Relaxed crystal structures

C8F8 (I41/a), relaxed in r2SCAN+rVV10:
{"group": "I4_1/a", "origin": 2, "cell": {"a": 8.367, "c": 21.547}, "sites": [["C", "16f", 0.0244, 0.159, 0.2197], ["C", "16f", 0.0249, 0.1702, 0.3982], ["C", "16f", 0.0255, 0.1706, 0.2892], ["C", "16f", 0.0523, 0.0872, 0.3433], ["F", "16f", 0.0458, 0.0989, 0.4525], ["F", "16f", 0.0882, 0.4383, 0.195], ["F", "16f", 0.1015, 0.4367, 0.6549], ["F", "16f", 0.1237, 0.4133, 0.0595]]}

C2O2N2Br2 (P212121), relaxed in r2SCAN+rVV10:
{"group": "P2_12_12_1", "cell": {"a": 5.803, "b": 7.8, "c": 12.69}, "sites": [["C", "4a", 0.0282, 0.0889, 0.0981], ["C", "4a", 0.1685, 0.1975, 0.16], ["O", "4a", 0.1033, 0.8425, 0.425], ["O", "4a", 0.148, 0.498, 0.1757], ["N", "4a", 0.0915, 0.3555, 0.1457], ["N", "4a", 0.1311, 0.6737, 0.4518], ["Br", "4a", 0.0612, 0.8543, 0.0864], ["Br", "4a", 0.0787, 0.8552, 0.7403]]}

C2O2N2Br2 (P21/c), relaxed in r2SCAN+rVV10:
{"group": "P2_1/c", "cell": {"a": 6.503, "b": 6.582, "c": 13.722, "beta": 97.42}, "sites": [["C", "4e", 0.2572, 0.4849, 0.9289], ["C", "4e", 0.2196, 0.5351, 0.0929], ["O", "4e", 0.2251, 0.6575, 0.8991], ["O", "4e", 0.1844, 0.6279, 0.1604], ["N", "4e", 0.3095, 0.3293, 0.8702], ["N", "4e", 0.2559, 0.4227, 0.0263], ["Br", "4e", 0.291, 0.3883, 0.7367], ["Br", "4e", 0.2697, 0.0552, 0.8997]]}

C2O2N2Br2 (P21/c), relaxed in r2SCAN+rVV10:
{"group": "P2_1/c", "cell": {"a": 7.836, "b": 6.553, "c": 10.608, "beta": 90.64}, "sites": [["C", "4e", 0.2461, 0.6103, 0.0023], ["C", "4e", 0.0899, 0.6093, 0.1923], ["O", "4e", 0.2871, 0.7881, 0.9906], ["O", "4e", 0.0209, 0.6645, 0.2822], ["N", "4e", 0.2801, 0.4649, 0.9124], ["N", "4e", 0.1547, 0.529, 0.1013], ["Br", "4e", 0.4143, 0.5478, 0.7785], ["Br", "4e", 0.2752, 0.1842, 0.9472]]}

C4O8N8Cl4 (P21/c), relaxed in r2SCAN+rVV10:
{"group": "P2_1/c", "cell": {"a": 7.729, "b": 7.004, "c": 13.313, "beta": 113.41}, "sites": [["C", "4e", 0.0307, 0.1991, 0.0842], ["C", "4e", 0.167, 0.7394, 0.4241], ["O", "4e", 0.1526, 0.0757, 0.4142], ["O", "4e", 0.1777, 0.5721, 0.7772], ["O", "4e", 0.2351, 0.6897, 0.1095], ["O", "4e", 0.4698, 0.6996, 0.0585], ["N", "4e", 0.0709, 0.0477, 0.0293], ["N", "4e", 0.1585, 0.1929, 0.6515], ["N", "4e", 0.166, 0.5643, 0.8646], ["N", "4e", 0.3055, 0.7141, 0.0441], ["Cl", "4e", 0.2543, 0.5591, 0.3702], ["Cl", "4e", 0.3836, 0.2629, 0.1723]]}

C6I6 (P21/c), relaxed in r2SCAN+rVV10:
{"group": "P2_1/c", "cell": {"a": 8.791, "b": 4.231, "c": 17.893, "beta": 115.95}, "sites": [["C", "4e", 0.0559, 0.1426, 0.4456], ["C", "4e", 0.1121, 0.539, 0.0841], ["C", "4e", 0.1679, 0.1042, 0.5298], ["I", "4e", 0.1382, 0.1585, 0.8613], ["I", "4e", 0.2842, 0.6101, 0.2094], ["I", "4e", 0.4191, 0.2372, 0.0726]]}

C2HCl5 (P21/c), relaxed in r2SCAN+rVV10:
{"group": "P2_1/c", "cell": {"a": 6.425, "b": 11.295, "c": 9.338, "beta": 108.82}, "sites": [["C", "4e", 0.1252, 0.1548, 0.2667], ["C", "4e", 0.3354, 0.165, 0.2209], ["H", "4e", 0.1478, 0.2076, 0.3683], ["Cl", "4e", 0.0771, 0.0065, 0.3085], ["Cl", "4e", 0.1055, 0.7114, 0.3779], ["Cl", "4e", 0.3087, 0.0856, 0.0528], ["Cl", "4e", 0.3838, 0.1824, 0.6961], ["Cl", "4e", 0.4392, 0.6084, 0.1291]]}
